Relaxed structures from a DFT study of these cases:
- an O vacancy with added NH near the interface of amorphous Al2O3 on amorphous In3GaZn2O8
- an O vacancy near the interface of amorphous Al2O3 on amorphous In3GaZn2O8

They can include metastable forms and reference structures, such as a clean host or a free molecule. Learned potentials proposed many of the starting structures, and made any amorphous part.

A periodic cell (Al52Ga10HIn30NO157Zn20, charge +2), relaxed in r2SCAN:
271
Lattice="11 0 0 0 11 0 0 0 26.1985" pbc="T T T"
O 0.334 10.066 0.217
O 7.533 9.466 0.267
In 8.247 3.508 0.391
In 2.557 3.744 0.643
O 5.547 7.153 0.636
Zn 6.904 0.223 0.803
Zn 3.591 0.336 0.774
O 9.235 5.168 1.019
Ga 5.735 5.265 1.044
In 3.474 7.45 1.106
In 9.396 9.111 1.086
O 5.98 3.19 1.161
O 1.324 7.731 1.172
O 3.859 5.209 1.431
In 0.094 6.033 1.417
Zn 0.056 2.433 1.62
O 9.189 2.243 1.724
O 3.28 9.671 1.746
O 3.308 2.032 1.93
Zn 1.343 9.711 1.952
O 1.051 3.979 2.285
O 9.454 7.49 2.423
O 5.845 0.107 2.453
O 0.868 0.797 2.559
O 8.867 10.522 2.588
Zn 8.466 5.726 2.71
In 5.345 2.124 2.798
O 6.532 5.614 2.764
O 3.963 7.261 3.175
Zn 4.133 5.176 3.414
Ga 10.343 0.109 3.502
Ga 2.343 1.529 3.468
Zn 8.886 2.741 3.538
O 0.586 6.52 3.642
O 0.254 9.447 3.64
In 4.307 9.46 3.562
O 7.183 1.963 3.95
O 9.459 4.513 4.024
Ga 10.214 7.747 4.125
In 7.279 10.693 4.133
O 4.706 3.508 4.244
O 6.168 8.921 4.227
O 3.509 0.34 4.307
In 0.66 4.445 4.324
Zn 2.338 7.119 4.285
In 6.423 6.884 4.546
O 10.077 1.516 4.62
O 2.671 5.286 4.833
O 1.787 2.568 4.896
O 8.557 7.135 5.026
O 2.988 8.694 5.248
Zn 1.231 9.493 5.34
In 6.344 2.863 5.632
O 8.834 10.175 5.59
O 6.875 4.975 5.658
O 10.874 8.124 5.925
O 6.308 0.473 5.965
Zn 4.283 0.483 6.061
In 3.195 3.835 6.126
In 8.976 5.02 6.055
O 0.121 4.821 6.34
O 5.221 6.936 6.293
In 9.178 1.061 6.463
Zn 1.197 1.585 6.51
O 4.558 2.349 6.66
O 8.168 2.958 6.77
In 8.878 8.413 6.826
O 1.3 10.658 6.833
Zn 0.407 6.571 7.057
In 3.912 8.232 7.133
Zn 5.933 5.472 7.294
O 10.679 1.815 7.618
O 2.151 2.839 7.735
O 9.392 6.456 7.662
O 4.299 10.288 7.678
O 1.813 7.768 7.905
In 6.444 10.747 7.946
O 4.19 4.705 8.047
O 7.219 8.763 8.047
Ga 0.969 9.484 8.17
O 8.337 0.568 8.348
In 4.048 2.6 8.719
O 10.225 9.216 8.814
In 7.777 2.791 8.867
O 6.85 4.855 8.91
O 5.952 1.728 9.01
In 0.43 3.061 9.075
Zn 8.668 5.601 9.236
O 4.461 7.923 9.245
O 9.484 3.847 9.678
O 1.851 9.718 9.814
In 4.723 5.537 9.88
Zn 2.202 7.568 9.866
In 3.948 10.131 9.875
In 9.435 0.063 10.023
In 6.62 8.186 9.972
O 3.338 1.211 10.137
O 6.048 10.226 10.17
Ga 10.152 8.063 10.348
O 10.916 1.419 10.437
O 1.914 3.755 10.392
O 8.515 7.191 10.419
O 0.501 6.893 10.618
Zn 1.525 0.452 10.716
O 8.085 1.582 10.829
O 4.647 3.568 10.801
Zn 6.209 1.112 10.883
O 3.159 6.407 11.101
O 6.015 6.508 11.203
H 5.413 3.492 11.389
O 9.878 9.536 11.5
Ga 2.995 2.694 11.573
In 9.337 2.882 11.798
In 1.456 5.325 11.861
O 3.709 9.565 12.012
Zn 7.885 6.333 12.137
O 2.1 1.26 12.39
O 10.862 4.037 12.408
In 4.509 7.493 12.363
O 7.912 4.439 12.517
O 5.355 1.268 12.602
O 6.235 8.65 12.676
O 2.909 4.029 12.87
Zn 5.387 10.362 12.907
O 9.999 1.42 13.333
Ga 9.903 8.962 13.275
O 8.675 7.562 13.451
Ga 0.816 1.422 13.656
O 0.601 8.363 13.69
In 2.41 9.474 13.656
O 0.96 5.654 14.025
O 3.362 7.551 14.014
Al 10.976 4.229 14.143
Ga 5.915 1.982 14.202
N 5.638 3.889 14.234
Al 7.625 4.221 14.254
Zn 3.801 4.38 14.449
O 7.698 2.427 14.543
In 7.147 8.551 14.574
O 1.251 10.926 14.614
O 0.925 2.886 14.749
O 6.325 10.526 14.672
O 9.363 9.902 14.805
O 9.422 4.552 14.912
Al 0.746 7.097 14.931
In 9.14 1.057 15.251
O 7.271 5.722 15.298
O 3.061 9.415 15.71
O 10.193 7.262 15.822
O 5.21 1.566 15.927
O 4.008 5.801 15.917
Al 8.956 5.987 15.916
Al 3.615 7.659 15.869
O 5.608 7.704 15.906
O 1.886 6.928 16.231
Al 6.12 0.076 16.326
O 2.986 3.554 16.267
Al 5.749 5.876 16.334
Al 9.752 8.956 16.31
Al 1.813 10.53 16.303
Al 1.198 2.658 16.525
O 8.06 8.458 16.613
O 10.368 2.077 16.697
Al 2.334 5.231 16.7
O 7.812 0.389 16.808
O 2.054 1.165 16.877
O 0.258 9.732 16.947
Al 4.507 2.868 16.951
O 0.614 4.339 17.024
O 5.742 4.17 17.105
Al 9.754 3.577 17.438
O 5.469 9.844 17.391
O 8.864 5.151 17.468
Al 6.508 8.274 17.482
O 8.013 2.887 17.843
O 6.584 6.398 17.934
O 3.832 7.77 17.861
Al 7.241 4.473 18.079
O 2.564 10.269 18.207
Al 7.889 1.232 18.366
Al 4.064 9.419 18.36
O 4.183 2.072 18.462
O 2.517 5.322 18.451
Al 2.515 1.152 18.723
Al 0.803 9.636 18.689
O 1.395 2.598 18.792
Al 2.686 6.983 18.955
Al 1.088 4.393 19.109
O 6.429 0.615 19.159
O 10.167 3.511 19.21
O 1.299 8.016 19.171
O 6.786 8.55 19.237
O 10.122 9.113 19.286
O 9.304 0.9 19.379
O 0.004 5.769 19.463
O 0.771 0.231 19.566
Al 10.86 1.867 19.559
Al 7.174 6.819 19.684
O 7.467 4.774 19.841
Al 10.629 7.46 19.915
Al 5.049 1.576 19.973
Al 9.396 5.057 19.989
O 8.889 6.83 20.035
O 4.497 9.389 20.145
Al 6.344 10.008 20.296
Al 9.445 10.37 20.28
O 3.327 0.91 20.398
O 3.398 6.805 20.552
O 1.81 4.327 20.903
O 5.894 6.416 20.868
O 5.89 2.865 20.965
O 7.934 10.229 21.076
O 0.413 1.924 21.288
Al 6.094 4.665 21.324
Al 4.79 7.79 21.305
O 5.537 0.396 21.392
Al 0.921 0.209 21.486
Al 3.765 10.516 21.49
Al 2.913 5.517 21.644
O 0.116 7.445 21.633
O 2.05 9.847 21.554
O 9.795 4.652 21.66
O 10.379 10.418 21.753
O 6.129 8.812 21.97
Al 1.35 3.112 22.102
O 4.328 4.595 22.21
Al 6.47 1.706 22.302
Al 1.674 8.181 22.403
Al 0.073 5.764 22.553
O 3.589 8.279 22.596
O 8.136 2.281 22.693
Al 7.521 9.58 22.665
O 7.147 4.858 22.828
O 1.847 6.324 22.8
O 2.74 2.422 23.01
Al 8.768 4.063 22.98
O 0.621 4.065 23.344
O 3.95 10.922 23.305
O 0.985 0.431 23.446
Al 10.409 9.999 23.448
Al 4.112 3.416 23.522
O 8.94 8.898 23.485
O 7.005 0.086 23.586
O 5.557 2.399 23.693
O 9.808 5.896 23.811
Al 2.622 0.871 23.893
O 0.709 8.812 23.871
O 4.961 6.425 24.1
Al 6.514 5.757 24.241
Al 4.103 7.898 24.222
Al 8.484 1.462 24.261
Al 9.207 7.382 24.443
Al 5.378 10.793 24.358
O 9.797 0.313 24.587
O 9.307 3.357 24.604
O 5.346 9.089 24.829
O 7.512 7.107 24.858
Al 0.032 3.865 24.97
O 3.981 3.389 25.307
Al 0.498 0.613 25.37
O 2.777 8.038 25.357
O 2.319 0.63 25.572
Al 5.659 2.586 25.597
O 6.563 4.592 25.578
Al 0.986 8.407 25.633
O 7.428 1.775 25.667
O 5.16 0.758 25.84
O 10.23 7.768 25.824
Al 6.51 8.205 25.839
O 0.426 2.341 25.865
O 0.997 4.956 25.978

A periodic cell (Al52Ga10HIn30NO157Zn20, charge +2), relaxed in r2SCAN:
271
Lattice="11 0 0 0 11 0 0 0 26.1985" pbc="T T T"
O 0.363 10.127 0.206
In 8.297 3.498 0.307
O 7.523 9.447 0.268
In 2.547 3.766 0.61
O 5.577 7.117 0.629
Zn 6.856 0.188 0.825
Zn 3.546 0.378 0.763
O 9.259 5.169 1.018
Ga 5.741 5.229 1.055
In 3.497 7.457 1.097
In 9.389 9.151 1.123
O 5.962 3.172 1.163
O 1.345 7.769 1.187
O 3.86 5.215 1.426
In 0.111 6.067 1.438
Zn 0.058 2.49 1.576
O 9.188 2.289 1.731
O 3.281 9.708 1.731
O 3.303 2.071 1.916
Zn 1.342 9.74 1.951
O 1.04 4.023 2.291
O 5.848 0.116 2.487
O 9.423 7.512 2.452
O 0.862 0.848 2.554
O 8.857 10.572 2.597
Zn 8.457 5.732 2.692
In 5.331 2.139 2.824
O 6.526 5.617 2.787
O 3.971 7.292 3.166
Zn 4.134 5.208 3.405
Ga 10.35 0.154 3.497
Ga 2.346 1.569 3.454
Zn 8.878 2.771 3.543
In 4.314 9.506 3.546
O 0.241 9.484 3.636
O 0.574 6.561 3.656
O 7.173 2 3.963
O 9.443 4.544 4.04
Ga 10.183 7.772 4.152
In 7.281 10.721 4.172
O 3.57 0.422 4.283
O 4.713 3.554 4.254
In 0.651 4.483 4.334
Zn 2.34 7.164 4.277
O 6.157 8.954 4.262
O 10.048 1.532 4.638
In 6.419 6.912 4.569
O 2.666 5.33 4.824
O 1.788 2.606 4.88
O 8.534 7.163 5.072
O 2.995 8.75 5.223
Zn 1.215 9.494 5.347
O 8.829 10.174 5.62
In 6.364 2.898 5.666
O 6.85 5.016 5.726
O 10.85 8.154 5.931
Zn 4.343 0.524 6.049
O 6.389 0.539 6.029
In 3.223 3.882 6.101
In 8.967 5.069 6.071
O 5.221 7.001 6.331
O 0.112 4.859 6.357
In 9.14 1.06 6.482
Zn 1.219 1.591 6.463
O 4.556 2.391 6.649
O 8.208 3.002 6.792
O 1.301 10.678 6.819
In 8.856 8.452 6.902
Zn 0.417 6.616 7.063
In 3.922 8.332 7.145
Zn 5.878 5.525 7.345
O 10.708 1.78 7.574
O 2.133 2.893 7.673
O 9.392 6.494 7.681
O 4.316 10.372 7.651
O 1.824 7.831 7.863
O 4.202 4.757 8.097
In 6.44 10.817 8.056
O 7.21 8.819 8.165
Ga 0.951 9.532 8.189
O 8.37 0.627 8.419
In 4.011 2.614 8.708
O 10.202 9.252 8.815
O 5.959 1.789 8.943
In 7.802 2.826 8.889
O 6.866 4.867 8.937
In 0.389 3.076 8.979
Zn 8.654 5.681 9.256
O 4.383 8.138 9.316
O 9.53 3.94 9.683
Zn 2.364 7.599 9.789
O 1.808 9.757 9.829
In 3.938 10.212 9.905
O 3.206 1.193 10.05
In 4.893 5.236 10.063
In 6.592 8.31 10.131
In 9.291 0.127 10.195
O 1.84 3.694 10.321
Ga 10.191 8.118 10.339
O 6.041 10.381 10.261
O 10.814 1.504 10.469
O 0.586 6.968 10.527
O 8.545 7.249 10.457
Zn 1.417 0.477 10.691
O 4.653 3.299 10.758
O 8.019 1.77 10.89
Zn 6.03 1.668 10.96
O 3.24 6.339 11.028
O 6.043 6.488 11.242
Ga 3.018 2.659 11.517
In 1.457 5.317 11.594
O 9.914 9.556 11.563
In 9.467 3.01 11.77
O 3.712 9.586 12.037
Zn 7.927 6.338 12.132
In 4.48 7.524 12.314
O 2.05 1.274 12.361
O 6.254 8.682 12.539
O 10.881 4.36 12.558
O 8.024 4.47 12.57
O 5.319 1.371 12.738
O 2.788 4.06 12.741
Zn 5.476 10.46 12.823
O 9.98 1.54 13.348
H 5.408 4.481 13.271
Ga 9.931 8.906 13.333
O 8.667 7.546 13.49
In 2.406 9.42 13.635
Ga 0.806 1.372 13.674
O 0.616 8.179 13.687
O 3.349 7.5 14.002
Ga 5.783 2.297 14.249
N 5.294 4.194 14.248
Al 0.116 4.246 14.291
Al 7.988 4.258 14.301
Zn 3.301 4.471 14.45
In 7.081 8.488 14.518
O 7.606 2.56 14.587
O 6.329 10.417 14.642
O 1.188 10.828 14.572
O 1.315 5.434 14.74
O 0.939 2.798 14.801
O 9.373 9.902 14.829
O 9.575 4.639 15.045
Al 0.829 7.099 15.089
In 9.062 1.093 15.229
O 7.333 5.629 15.265
O 3.095 9.421 15.671
O 5.589 7.499 15.798
O 5.176 1.587 15.895
Al 5.606 5.542 15.854
O 3.826 5.767 15.893
O 10.255 7.273 15.876
Al 3.637 7.653 15.896
Al 8.894 6.146 16.062
Al 6.082 0.053 16.246
O 2.883 3.523 16.332
Al 9.731 8.944 16.326
Al 1.796 10.475 16.276
O 1.904 7.13 16.455
Al 1.157 2.612 16.617
Al 2.152 5.257 16.65
O 8.068 8.195 16.554
O 10.291 2.076 16.708
O 7.767 0.388 16.774
O 2.003 1.094 16.874
Al 4.428 2.86 16.961
O 0.249 9.709 16.953
O 5.667 4.158 17.067
O 0.52 4.301 17.131
O 5.493 9.763 17.294
Al 6.436 8.078 17.444
Al 9.695 3.593 17.469
O 8.841 5.177 17.535
O 7.94 2.917 17.851
O 3.946 7.755 17.864
O 6.609 6.348 18.028
Al 7.153 4.547 18.072
O 2.58 10.211 18.206
Al 7.847 1.243 18.339
Al 4.117 9.414 18.343
O 4.139 2.01 18.449
O 2.453 5.315 18.41
Al 2.479 1.085 18.718
Al 0.809 9.591 18.683
O 1.351 2.545 18.753
Al 2.701 6.973 18.87
Al 1.056 4.367 19.085
O 6.402 0.581 19.151
O 1.301 7.981 19.198
O 6.779 8.549 19.196
O 10.115 3.478 19.258
O 10.114 9.076 19.274
O 9.271 0.865 19.351
Al 10.824 1.837 19.547
O 10.976 5.727 19.542
O 0.763 0.195 19.552
Al 7.173 6.835 19.7
O 7.452 4.723 19.885
Al 10.62 7.432 19.928
Al 5.015 1.537 19.951
Al 9.347 5.024 20.039
O 8.879 6.817 20.095
O 4.504 9.383 20.139
Al 6.35 9.981 20.278
Al 9.434 10.341 20.263
O 3.303 0.875 20.404
O 3.428 6.78 20.48
O 1.831 4.27 20.849
O 5.85 2.841 20.934
O 5.911 6.409 20.897
O 7.933 10.196 21.081
O 0.406 1.899 21.272
Al 6.094 4.653 21.29
Al 4.785 7.767 21.274
O 5.525 0.37 21.402
Al 0.921 0.187 21.466
Al 3.762 10.484 21.494
Al 2.93 5.482 21.55
O 2.048 9.822 21.559
O 9.727 4.665 21.749
O 0.105 7.436 21.651
O 10.381 10.391 21.736
O 6.124 8.781 21.957
Al 1.371 3.081 22.075
O 4.327 4.575 22.179
Al 6.397 1.712 22.255
Al 1.688 8.168 22.4
Al 0.102 5.739 22.561
O 3.6 8.247 22.582
O 8.094 2.135 22.7
O 1.879 6.31 22.704
Al 7.536 9.493 22.652
O 7.124 4.768 22.82
Al 8.677 3.862 22.921
O 2.762 2.389 22.971
O 0.684 4.064 23.307
O 3.931 10.882 23.323
O 0.972 0.417 23.442
Al 10.44 9.981 23.439
Al 4.109 3.41 23.506
O 8.975 8.853 23.471
O 7.005 10.96 23.643
O 5.547 2.367 23.684
Al 2.611 0.867 23.883
O 0.731 8.794 23.876
O 10.133 5.967 24.008
O 4.987 6.381 24.101
Al 8.315 1.188 24.235
Al 6.54 5.708 24.232
Al 4.111 7.845 24.209
Al 5.35 10.728 24.378
Al 9.281 7.378 24.486
O 9.775 0.271 24.574
O 9.27 3.516 24.563
O 7.564 7.057 24.833
O 5.349 9.028 24.83
Al 10.97 4.084 24.906
O 3.988 3.394 25.289
O 2.788 8.02 25.349
Al 0.46 0.698 25.354
O 2.288 0.756 25.569
Al 5.652 2.575 25.602
O 6.571 4.556 25.579
O 7.422 1.739 25.663
Al 0.998 8.44 25.65
O 5.146 0.73 25.838
O 0.332 2.443 25.814
Al 6.54 8.155 25.822
O 10.229 7.845 25.891
O 1.037 5.023 25.988

A periodic cell (Al52Ga10HIn30NO157Zn20, charge +3, net moment 1 μB), relaxed in r2SCAN:
271
Lattice="11 0 0 0 11 0 0 0 26.1985" pbc="T T T"
O 0.357 10.078 0.206
In 8.301 3.48 0.323
O 7.527 9.442 0.269
In 2.551 3.745 0.637
O 5.556 7.098 0.632
Zn 6.894 0.202 0.831
Zn 3.566 0.346 0.775
O 9.249 5.161 1.001
Ga 5.74 5.208 1.062
In 3.481 7.424 1.116
In 9.39 9.116 1.129
O 5.946 3.159 1.162
O 1.333 7.727 1.187
O 3.857 5.194 1.437
In 0.107 6.016 1.432
Zn 0.05 2.453 1.598
O 9.183 2.237 1.71
O 3.281 9.667 1.73
O 3.297 2.04 1.914
Zn 1.344 9.715 1.953
O 1.035 4.001 2.28
O 9.446 7.478 2.439
O 5.842 0.099 2.465
O 0.86 0.806 2.548
O 8.857 10.537 2.595
Zn 8.465 5.707 2.687
In 5.326 2.114 2.819
O 6.535 5.594 2.776
O 3.991 7.259 3.176
Ga 2.335 1.535 3.45
Zn 4.138 5.182 3.416
Ga 10.34 0.127 3.505
Zn 8.885 2.759 3.517
In 4.325 9.481 3.542
O 0.243 9.457 3.629
O 0.595 6.529 3.66
O 7.181 1.981 3.942
O 9.464 4.526 4.034
Ga 10.212 7.746 4.133
O 6.176 8.938 4.237
In 7.287 10.709 4.15
O 3.563 0.394 4.277
O 4.706 3.518 4.255
In 0.658 4.455 4.341
Zn 2.357 7.13 4.285
In 6.421 6.898 4.544
O 10.066 1.534 4.62
O 2.671 5.298 4.84
O 1.78 2.579 4.868
O 8.551 7.15 5.044
O 3.018 8.721 5.213
Zn 1.238 9.478 5.32
In 6.381 2.885 5.637
O 8.847 10.195 5.597
O 6.872 4.995 5.671
O 10.874 8.14 5.924
Zn 4.313 0.523 6.046
O 6.354 0.515 5.982
In 3.228 3.813 6.077
In 8.978 5.062 6.058
O 5.256 6.993 6.326
O 0.118 4.823 6.384
In 9.168 1.085 6.469
Zn 1.224 1.542 6.461
O 4.606 2.375 6.676
O 8.208 3.004 6.798
In 8.87 8.444 6.825
O 1.426 10.642 6.797
Zn 0.427 6.6 7.057
In 3.94 8.31 7.116
Zn 5.925 5.492 7.295
O 10.729 1.656 7.646
O 2.174 2.836 7.664
O 9.407 6.509 7.666
O 4.332 10.359 7.67
O 1.844 7.826 7.872
In 6.456 10.813 7.974
O 4.215 4.728 8.088
O 7.247 8.829 8.094
Ga 1.001 9.543 8.163
O 8.336 0.632 8.382
In 4.033 2.631 8.721
O 10.256 9.315 8.836
In 7.8 2.842 8.895
In 0.43 3.08 8.923
O 6.883 4.897 8.932
O 5.957 1.809 9.055
Zn 8.691 5.675 9.238
O 4.449 8.069 9.287
O 9.559 3.93 9.67
Zn 2.356 7.639 9.795
O 1.869 9.793 9.812
In 4.851 5.498 9.905
In 3.966 10.216 9.869
In 9.479 0.142 10.036
In 6.671 8.287 10.025
O 3.327 1.26 10.153
O 6.06 10.318 10.202
O 1.897 3.721 10.285
Ga 10.213 8.142 10.339
O 8.583 7.258 10.445
O 10.924 1.541 10.481
O 0.594 6.986 10.512
Zn 1.517 0.513 10.712
O 8.151 1.692 10.849
Zn 6.284 1.188 10.918
O 4.612 3.594 10.891
O 3.238 6.411 11.053
O 6.09 6.556 11.19
H 5.364 3.422 11.474
In 1.44 5.334 11.543
Ga 2.948 2.744 11.591
O 9.991 9.562 11.568
In 9.506 2.999 11.754
Zn 7.94 6.346 12.123
O 3.692 9.579 12.056
In 4.564 7.573 12.28
O 2.076 1.308 12.405
O 10.877 4.381 12.536
O 7.99 4.461 12.527
O 5.374 1.364 12.613
O 6.269 8.743 12.605
O 2.683 4.13 12.825
Zn 5.366 10.453 12.924
O 9.978 1.538 13.344
Ga 9.941 8.898 13.317
O 8.671 7.538 13.507
In 2.353 9.318 13.61
Ga 0.799 1.358 13.689
O 0.599 8.118 13.765
N 5.217 4.087 13.934
O 3.429 7.332 13.982
Zn 3.514 5.208 14.106
Ga 5.796 2.221 14.181
Al 0.171 4.246 14.259
Al 7.948 4.266 14.257
In 7.138 8.589 14.542
O 1.185 10.785 14.536
O 7.581 2.575 14.577
O 6.293 10.503 14.662
O 0.905 2.778 14.814
O 1.302 5.453 14.818
O 9.368 9.902 14.8
O 9.569 4.638 14.965
In 9.059 1.113 15.217
Al 0.77 7.082 15.21
O 7.269 5.588 15.309
O 3.092 9.382 15.602
O 5.16 1.638 15.854
Al 3.674 7.668 15.93
O 5.621 7.66 15.868
O 3.976 5.786 15.952
Al 8.933 6 16.013
O 10.181 7.261 15.97
Al 1.803 10.461 16.235
Al 6.058 0.126 16.27
Al 9.709 8.984 16.334
O 2.862 3.512 16.407
Al 5.734 5.825 16.351
O 1.956 7.112 16.482
Al 1.189 2.608 16.604
Al 2.227 5.199 16.596
O 8.028 8.445 16.599
O 10.295 2.026 16.72
O 7.756 0.409 16.765
O 2.014 1.07 16.846
Al 4.416 2.893 16.939
O 0.26 9.697 16.926
O 5.689 4.154 17.145
O 0.489 4.27 17.15
O 5.456 9.871 17.353
Al 9.73 3.531 17.493
O 8.828 5.109 17.524
Al 6.469 8.271 17.462
O 7.976 2.851 17.891
O 6.585 6.39 17.922
O 3.961 7.785 17.876
Al 7.195 4.423 18.1
O 2.568 10.198 18.186
Al 7.878 1.185 18.358
O 4.178 1.974 18.408
O 2.455 5.305 18.388
Al 4.104 9.436 18.39
Al 2.504 1.085 18.683
O 1.355 2.511 18.75
Al 0.804 9.598 18.66
Al 2.676 6.975 18.806
Al 1.061 4.341 19.045
O 6.437 0.567 19.188
O 1.277 7.975 19.165
O 6.773 8.545 19.223
O 10.099 9.065 19.242
O 10.121 3.447 19.278
O 9.293 0.827 19.371
O 0.77 0.165 19.572
Al 10.841 1.806 19.558
O 10.989 5.702 19.552
Al 7.162 6.809 19.664
Al 10.614 7.41 19.825
Al 5.038 1.548 19.928
O 7.439 4.758 19.858
Al 9.357 5.002 20.023
O 8.883 6.804 20.047
O 4.502 9.395 20.168
Al 6.354 9.984 20.317
Al 9.44 10.306 20.278
O 3.322 0.891 20.376
O 3.409 6.796 20.431
O 1.826 4.22 20.816
O 5.848 2.865 20.921
O 5.89 6.41 20.863
O 7.943 10.169 21.108
O 0.401 1.87 21.288
Al 6.062 4.666 21.303
Al 4.762 7.765 21.271
O 5.531 0.393 21.411
Al 2.902 5.467 21.444
Al 0.924 0.164 21.479
Al 3.789 10.544 21.488
O 0.099 7.442 21.62
O 2.094 9.83 21.568
O 9.7 4.615 21.727
O 10.412 10.311 21.734
O 6.098 8.782 21.971
Al 1.378 3.057 22.067
O 4.275 4.591 22.161
Al 6.385 1.741 22.259
Al 1.729 8.236 22.432
O 1.729 6.336 22.523
Al 0.005 5.648 22.566
O 3.578 8.148 22.614
O 8.081 2.134 22.707
Al 7.517 9.481 22.678
O 7.107 4.775 22.818
Al 8.658 3.861 22.949
O 2.758 2.378 22.982
O 0.686 4.06 23.303
O 3.939 10.867 23.316
O 0.979 0.391 23.44
Al 4.09 3.43 23.515
O 8.967 8.84 23.468
Al 10.428 9.962 23.453
O 5.536 2.399 23.676
O 7 10.944 23.662
Al 2.617 0.848 23.894
O 9.996 5.97 23.922
O 0.73 8.775 23.87
O 4.956 6.316 24.116
Al 8.316 1.18 24.242
Al 4.118 7.798 24.245
Al 6.529 5.696 24.254
Al 5.348 10.707 24.392
Al 9.231 7.375 24.498
O 9.776 0.253 24.571
O 9.298 3.462 24.564
O 7.52 7.068 24.842
O 5.332 9.006 24.843
Al 0.012 3.934 24.933
O 3.971 3.385 25.294
O 2.766 7.958 25.343
Al 0.475 0.632 25.37
O 2.3 0.675 25.571
Al 5.644 2.57 25.602
O 6.581 4.534 25.583
O 7.414 1.733 25.659
Al 0.988 8.398 25.658
O 5.141 0.728 25.829
O 0.366 2.368 25.824
O 10.222 7.816 25.871
Al 6.524 8.157 25.858
O 1.026 4.97 25.96
